Relaxed point defects in Ta2NbC3 (Cmcm)

Each is one defect in a periodic cell, named by the atoms that it adds and removes. Nearby atoms may have rearranged, and its site needn't be the most stable one. Unless it was free, the lattice is the bulk crystal's, which may come from another functional.

One interstitial H atom (C36HNb12Ta24), relaxed in r2SCAN with the lattice free:
73
Lattice="4.6959 -8.1339 0 -4.696 -8.134 0 0 0 -10.5165" pbc="T T T"
Ta 1.57 -8.137 -10.506
C 0.003 -14.454 -9.257
C -1.549 -11.76 -9.273
C 1.561 -11.756 -9.258
C -3.133 -9.038 -9.275
C -0.005 -9.036 -9.261
C 3.149 -9.05 -9.262
C -1.554 -6.334 -9.258
C 1.561 -6.325 -9.262
C -0.002 -3.614 -9.274
Ta 0.007 -12.658 -7.89
H -3.121 -10.851 -7.89
Nb -1.55 -9.936 -7.89
Nb 1.568 -9.944 -7.89
Nb -3.128 -7.229 -7.89
Ta 0.003 -7.234 -7.89
Nb 3.134 -7.233 -7.89
Nb -1.565 -4.523 -7.89
Nb 1.567 -4.535 -7.89
Ta -0.005 -1.806 -7.89
C 0.003 -14.454 -6.523
C -1.549 -11.76 -6.507
C 1.561 -11.756 -6.521
C -3.133 -9.038 -6.505
C -0.005 -9.036 -6.519
C 3.149 -9.05 -6.518
C -1.554 -6.334 -6.522
C 1.561 -6.325 -6.518
C -0.002 -3.614 -6.506
Ta 0.001 -16.263 -5.253
Ta -1.559 -13.565 -5.251
Ta 0.01 -10.851 -5.251
Ta 3.124 -10.851 -5.254
Ta -1.564 -8.13 -5.25
Ta 1.57 -8.137 -5.274
Ta -3.125 -5.425 -5.261
Ta -0.003 -5.43 -5.251
Ta -3.125 -10.848 -5.19
C 0.006 -12.666 -3.996
C -1.549 -9.937 -3.992
C 1.561 -9.936 -3.997
C -3.135 -7.226 -3.997
C 0.007 -7.244 -3.995
C 3.138 -7.231 -3.996
C -1.557 -4.518 -3.998
C 1.561 -4.524 -3.991
C -0.003 -1.816 -3.991
Ta 0.003 -14.463 -2.632
Nb -1.558 -11.754 -2.632
Nb 1.568 -11.752 -2.632
Nb -3.128 -9.037 -2.632
Ta 0.004 -9.039 -2.632
Nb 3.134 -9.041 -2.632
Nb -1.561 -6.33 -2.632
Nb 1.568 -6.331 -2.632
Ta 0 -3.619 -2.632
C 0.006 -12.666 -1.267
C -1.549 -9.937 -1.272
C 1.561 -9.936 -1.267
C -3.135 -7.226 -1.266
C 0.007 -7.244 -1.269
C 3.138 -7.231 -1.267
C -1.557 -4.518 -1.266
C 1.561 -4.524 -1.272
C -0.003 -1.816 -1.273
Ta -3.125 -10.848 -0.073
Ta 0.001 -16.263 -0.01
Ta -1.559 -13.565 -0.013
Ta 0.01 -10.851 -0.013
Ta 3.124 -10.851 -0.01
Ta -1.564 -8.13 -0.013
Ta -3.125 -5.425 -0.002
Ta -0.003 -5.43 -0.012
